Relaxed crystal structures

PdSi3 (P63/mmc), relaxed in r2SCAN:
{"group": "P6_3/mmc", "cell": {"a": 7.481, "c": 2.631}, "sites": [["Pd", "2c", "1/3", "2/3", 0.25], ["Si", "6h", 0.8314, 0.6628, 0.25]]}

PdSi3 (R-3m), relaxed in r2SCAN:
{"group": "R-3m", "cell": {"a": 4.056, "c": 30.079}, "sites": [["Pd", "6c", 0, 0, 0.3816], ["Si", "6c", 0, 0, 0.2989], ["Si", "6c", 0, 0, 0.0771], ["Si", "6c", 0, 0, 0.155]]}

PdSi3 (Cmce), relaxed in r2SCAN:
{"group": "Cmce", "cell": {"a": 14.85, "b": 5.695, "c": 5.709}, "sites": [["Pd", "8d", 0.0924, 0, 0], ["Si", "8f", 0, 0.1473, 0.3501], ["Si", "16g", 0.1764, 0.3494, 0.1557]]}

PdSi3 (I-4m2), relaxed in r2SCAN:
{"group": "I-4m2", "cell": {"a": 3.892, "c": 194.78}, "sites": [["Pd", "4f", 0, 0.5, 0.0077], ["Pd", "4f", 0, 0.5, 0.9923], ["Pd", "4f", 0, 0.5, 0.0231], ["Pd", "4f", 0, 0.5, 0.977], ["Pd", "4f", 0, 0.5, 0.0384], ["Pd", "4f", 0, 0.5, 0.9616], ["Pd", "4f", 0, 0.5, 0.0537], ["Pd", "4f", 0, 0.5, 0.9464], ["Pd", "4f", 0, 0.5, 0.0689], ["Pd", "4f", 0, 0.5, 0.931], ["Si", "2a", 0, 0, 0], ["Si", "4e", 0, 0, 0.4846], ["Si", "4e", 0, 0, 0.0307], ["Si", "4e", 0, 0, 0.454], ["Si", "4e", 0, 0, 0.0614], ["Si", "4e", 0, 0, 0.4233], ["Si", "4f", 0, 0.5, 0.0837], ["Si", "4e", 0, 0, 0.0906], ["Si", "4f", 0, 0.5, 0.9025], ["Si", "4e", 0, 0, 0.3955], ["Si", "4f", 0, 0.5, 0.1114], ["Si", "4e", 0, 0, 0.1183], ["Si", "4f", 0, 0.5, 0.8747], ["Si", "4e", 0, 0, 0.3678], ["Si", "4f", 0, 0.5, 0.1391], ["Si", "4e", 0, 0, 0.146], ["Si", "4f", 0, 0.5, 0.847], ["Si", "4e", 0, 0, 0.3401], ["Si", "4f", 0, 0.5, 0.1668], ["Si", "4e", 0, 0, 0.1738], ["Si", "4f", 0, 0.5, 0.8193], ["Si", "4e", 0, 0, 0.3124], ["Si", "4f", 0, 0.5, 0.1946], ["Si", "4e", 0, 0, 0.2015], ["Si", "4f", 0, 0.5, 0.7916], ["Si", "4e", 0, 0, 0.2847], ["Si", "4f", 0, 0.5, 0.2223], ["Si", "4e", 0, 0, 0.2292], ["Si", "4f", 0, 0.5, 0.7639], ["Si", "4e", 0, 0, 0.2569], ["Si", "2c", 0, 0.5, 0.25]]}

PdSi3 (P31m), relaxed in r2SCAN:
{"group": "P31m", "cell": {"a": 6.697, "c": 32.579}, "sites": [["Pd", "3c", 0.6029, 0, 0], ["Pd", "3c", 0.2603, 0, 0.0478], ["Pd", "3c", 0.6079, 0, 0.0986], ["Pd", "3c", 0.2706, 0, 0.1488], ["Pd", "3c", 0.6183, 0, 0.1989], ["Pd", "3c", 0.2887, 0, 0.2556], ["Si", "2b", "1/3", "2/3", 0.05], ["Si", "1a", 0, 0, 0.0981], ["Si", "2b", "1/3", "2/3", 0.1455], ["Si", "1a", 0, 0, 0.2002], ["Si", "1a", 0, 0, 0.307], ["Si", "2b", "1/3", "2/3", 0.2431], ["Si", "3c", 0.6349, 0, 0.2898], ["Si", "3c", 0.6683, 0, 0.3626], ["Si", "3c", 0.335, 0, 0.3872], ["Si", "3c", 0.3332, 0, 0.4596], ["Si", "1a", 0, 0, 0.4837], ["Si", "2b", "1/3", "2/3", 0.4836], ["Si", "1a", 0, 0, 0.5566], ["Si", "2b", "1/3", "2/3", 0.5565], ["Si", "3c", 0.3332, 0, 0.5807], ["Si", "3c", 0.3331, 0, 0.6536], ["Si", "1a", 0, 0, 0.6779], ["Si", "2b", "1/3", "2/3", 0.6776], ["Si", "1a", 0, 0, 0.7503], ["Si", "2b", "1/3", "2/3", 0.7499], ["Si", "3c", 0.6658, 0, 0.7739], ["Si", "3c", 0.6654, 0, 0.8464], ["Si", "3c", 0.3312, 0, 0.87], ["Si", "3c", 0.3143, 0, 0.9429], ["Si", "1a", 0, 0, 0.9786], ["Si", "2b", "1/3", "2/3", 0.9577]]}

PdSi3 (P31m), no spin, relaxed in r2SCAN:
{"group": "P31m", "cell": {"a": 6.586, "c": 34.803}, "sites": [["Pd", "3c", 0.629, 0, 0], ["Pd", "3c", 0.2654, 0, 0.0477], ["Pd", "3c", 0.6076, 0, 0.0966], ["Pd", "3c", 0.267, 0, 0.1457], ["Pd", "3c", 0.6167, 0, 0.1935], ["Pd", "3c", 0.3039, 0, 0.2429], ["Si", "1a", 0, 0, 0.9848], ["Si", "2b", "1/3", "2/3", 0.9682], ["Si", "2b", "1/3", "2/3", 0.0532], ["Si", "1a", 0, 0, 0.0963], ["Si", "2b", "1/3", "2/3", 0.1505], ["Si", "1a", 0, 0, 0.1969], ["Si", "2b", "1/3", "2/3", 0.2656], ["Si", "1a", 0, 0, 0.278], ["Si", "2b", "1/3", "2/3", 0.3349], ["Si", "1a", 0, 0, 0.344], ["Si", "3c", 0.3419, 0, 0.3607], ["Si", "3c", 0.3366, 0, 0.4285], ["Si", "3c", 0.6686, 0, 0.4516], ["Si", "3c", 0.6676, 0, 0.5193], ["Si", "1a", 0, 0, 0.5427], ["Si", "2b", "1/3", "2/3", 0.5423], ["Si", "1a", 0, 0, 0.6103], ["Si", "2b", "1/3", "2/3", 0.61], ["Si", "3c", 0.3334, 0, 0.6333], ["Si", "3c", 0.3331, 0, 0.7009], ["Si", "3c", 0.666, 0, 0.7241], ["Si", "3c", 0.6645, 0, 0.7923], ["Si", "3c", 0.3293, 0, 0.8154], ["Si", "3c", 0.3226, 0, 0.8832], ["Si", "1a", 0, 0, 0.9129], ["Si", "2b", "1/3", "2/3", 0.9021]]}

PdSi3 (P21/m), relaxed in r2SCAN:
{"group": "P2_1/m", "cell": {"a": 7.621, "b": 3.838, "c": 49.444, "beta": 86.55}, "sites": [["Pd", "2e", 0.157, 0.25, 0.002], ["Pd", "2e", 0.5665, 0.25, 0.0174], ["Pd", "2e", 0.0661, 0.75, 0.0433], ["Pd", "2e", 0.6606, 0.75, 0.0554], ["Pd", "2e", 0.3223, 0.25, 0.0643], ["Pd", "2e", 0.9126, 0.25, 0.0794], ["Pd", "2e", 0.4327, 0.75, 0.1054], ["Pd", "2e", 0.8882, 0.75, 0.1239], ["Pd", "2e", 0.1631, 0.25, 0.1203], ["Pd", "2e", 0.6371, 0.25, 0.1326], ["Si", "2e", 0.3745, 0.75, 0.0307], ["Si", "2e", 0.8729, 0.25, 0.0306], ["Si", "2e", 0.5996, 0.25, 0.0865], ["Si", "2e", 0.1291, 0.75, 0.0902], ["Si", "2e", 0.3578, 0.25, 0.155], ["Si", "2e", 0.9309, 0.25, 0.154], ["Si", "2e", 0.3735, 0.75, 0.1817], ["Si", "2e", 0.8766, 0.75, 0.1809], ["Si", "2e", 0.1143, 0.75, 0.2098], ["Si", "2e", 0.6149, 0.75, 0.2087], ["Si", "2e", 0.1007, 0.25, 0.2371], ["Si", "2e", 0.6051, 0.25, 0.2364], ["Si", "2e", 0.3436, 0.25, 0.2643], ["Si", "2e", 0.8406, 0.25, 0.2649], ["Si", "2e", 0.332, 0.75, 0.2919], ["Si", "2e", 0.8303, 0.75, 0.2924], ["Si", "2e", 0.071, 0.75, 0.3198], ["Si", "2e", 0.5696, 0.75, 0.3201], ["Si", "2e", 0.06, 0.25, 0.3475], ["Si", "2e", 0.559, 0.25, 0.3476], ["Si", "2e", 0.2984, 0.25, 0.3754], ["Si", "2e", 0.799, 0.25, 0.3753], ["Si", "2e", 0.2877, 0.75, 0.403], ["Si", "2e", 0.7881, 0.75, 0.4029], ["Si", "2e", 0.0268, 0.75, 0.4308], ["Si", "2e", 0.5272, 0.75, 0.4307], ["Si", "2e", 0.0161, 0.25, 0.4584], ["Si", "2e", 0.5164, 0.25, 0.4584], ["Si", "2e", 0.2555, 0.25, 0.4862], ["Si", "2e", 0.7553, 0.25, 0.4862]]}

PdSi3 (Cmcm), relaxed in r2SCAN:
{"group": "Cmcm", "cell": {"a": 3.893, "b": 193.22, "c": 3.89}, "sites": [["Pd", "4c", 0, 0.3274, 0.25], ["Pd", "4c", 0, 0.1883, 0.25], ["Pd", "4c", 0, 0.312, 0.25], ["Pd", "4c", 0, 0.2036, 0.25], ["Pd", "4c", 0, 0.2965, 0.25], ["Pd", "4c", 0, 0.219, 0.25], ["Pd", "4c", 0, 0.2811, 0.25], ["Pd", "4c", 0, 0.2345, 0.25], ["Pd", "4c", 0, 0.2656, 0.25], ["Pd", "4c", 0, 0.25, 0.25], ["Si", "4c", 0, 0.0035, 0.25], ["Si", "4c", 0, 0.5105, 0.25], ["Si", "4c", 0, 0.4825, 0.25], ["Si", "4c", 0, 0.9755, 0.25], ["Si", "4c", 0, 0.0314, 0.25], ["Si", "4c", 0, 0.5384, 0.25], ["Si", "4c", 0, 0.4546, 0.25], ["Si", "4c", 0, 0.9476, 0.25], ["Si", "4c", 0, 0.0594, 0.25], ["Si", "4c", 0, 0.5664, 0.25], ["Si", "4c", 0, 0.4266, 0.25], ["Si", "4c", 0, 0.9196, 0.25], ["Si", "4c", 0, 0.0874, 0.25], ["Si", "4c", 0, 0.5943, 0.25], ["Si", "4c", 0, 0.3987, 0.25], ["Si", "4c", 0, 0.8917, 0.25], ["Si", "4c", 0, 0.1153, 0.25], ["Si", "4c", 0, 0.6223, 0.25], ["Si", "4c", 0, 0.3707, 0.25], ["Si", "4c", 0, 0.8637, 0.25], ["Si", "4c", 0, 0.1433, 0.25], ["Si", "4c", 0, 0.6502, 0.25], ["Si", "4c", 0, 0.3428, 0.25], ["Si", "4c", 0, 0.8358, 0.25], ["Si", "4c", 0, 0.1718, 0.25], ["Si", "4c", 0, 0.6802, 0.25], ["Si", "4c", 0, 0.8043, 0.25], ["Si", "4c", 0, 0.7112, 0.25], ["Si", "4c", 0, 0.7733, 0.25], ["Si", "4c", 0, 0.7422, 0.25]]}

PdSi3 (Cmcm), no spin, relaxed in r2SCAN:
{"group": "Cmcm", "cell": {"a": 3.883, "b": 97.317, "c": 3.905}, "sites": [["Pd", "4c", 0, 0.6889, 0.25], ["Pd", "4c", 0, 0.8111, 0.25], ["Pd", "4c", 0, 0.7196, 0.25], ["Pd", "4c", 0, 0.7806, 0.25], ["Pd", "4c", 0, 0.7502, 0.25], ["Si", "4c", 0, 0.0069, 0.25], ["Si", "4c", 0, 0.5208, 0.25], ["Si", "4c", 0, 0.4653, 0.25], ["Si", "4c", 0, 0.9514, 0.25], ["Si", "4c", 0, 0.0624, 0.25], ["Si", "4c", 0, 0.5763, 0.25], ["Si", "4c", 0, 0.4099, 0.25], ["Si", "4c", 0, 0.896, 0.25], ["Si", "4c", 0, 0.1179, 0.25], ["Si", "4c", 0, 0.6318, 0.25], ["Si", "4c", 0, 0.3545, 0.25], ["Si", "4c", 0, 0.8406, 0.25], ["Si", "4c", 0, 0.1733, 0.25], ["Si", "4c", 0, 0.296, 0.25], ["Si", "4c", 0, 0.2347, 0.25]]}

PdSi3 (Cmc21), relaxed in r2SCAN:
{"group": "Cmc2_1", "cell": {"a": 3.797, "b": 46.991, "c": 6.349}, "sites": [["Pd", "4a", 0, 0.011, 0], ["Pd", "4a", 0, 0.0501, 0.3943], ["Pd", "4a", 0, 0.4399, 0.5561], ["Pd", "4a", 0, 0.4723, 0.1788], ["Si", "4a", 0, 0.0563, 0.7964], ["Si", "4a", 0, 0.0944, 0.1981], ["Si", "4a", 0, 0.0986, 0.5745], ["Si", "4a", 0, 0.1902, 0.0693], ["Si", "4a", 0, 0.1919, 0.6966], ["Si", "4a", 0, 0.2373, 0.1966], ["Si", "4a", 0, 0.2389, 0.5696], ["Si", "4a", 0, 0.3315, 0.0682], ["Si", "4a", 0, 0.3336, 0.6972], ["Si", "4a", 0, 0.3781, 0.1977], ["Si", "4a", 0, 0.3811, 0.5683], ["Si", "4a", 0, 0.4805, 0.8]]}

PdSi3 (Pmc21), no spin, relaxed in r2SCAN:
{"group": "Pmc2_1", "cell": {"a": 3.796, "b": 47.403, "c": 6.328}, "sites": [["Pd", "2b", 0.5, 0.0139, 0.58], ["Pd", "2a", 0, 0.0273, 0.9092], ["Pd", "2b", 0.5, 0.0485, 0.1899], ["Pd", "2a", 0, 0.0622, 0.5181], ["Pd", "2a", 0, 0.0881, 0.0086], ["Pd", "2b", 0.5, 0.1032, 0.676], ["Pd", "2a", 0, 0.1258, 0.393], ["Pd", "2b", 0.5, 0.1362, 0.0528], ["Si", "2a", 0, 0.0195, 0.2971], ["Si", "2b", 0.5, 0.0565, 0.8016], ["Si", "2b", 0.5, 0.0958, 0.2964], ["Si", "2a", 0, 0.1319, 0.7932], ["Si", "2a", 0, 0.1702, 0.197], ["Si", "2a", 0, 0.174, 0.5733], ["Si", "2b", 0.5, 0.1944, 0.0671], ["Si", "2b", 0.5, 0.1972, 0.6956], ["Si", "2b", 0.5, 0.2417, 0.1954], ["Si", "2b", 0.5, 0.2435, 0.567], ["Si", "2a", 0, 0.2653, 0.0681], ["Si", "2a", 0, 0.2667, 0.6949], ["Si", "2a", 0, 0.3122, 0.1948], ["Si", "2a", 0, 0.3131, 0.5683], ["Si", "2b", 0.5, 0.3359, 0.0684], ["Si", "2b", 0.5, 0.3366, 0.6949], ["Si", "2b", 0.5, 0.3826, 0.1949], ["Si", "2b", 0.5, 0.3831, 0.5685], ["Si", "2a", 0, 0.4063, 0.0685], ["Si", "2a", 0, 0.4067, 0.6949], ["Si", "2a", 0, 0.4529, 0.1949], ["Si", "2a", 0, 0.4533, 0.5685], ["Si", "2b", 0.5, 0.4765, 0.0685], ["Si", "2b", 0.5, 0.4768, 0.6949]]}
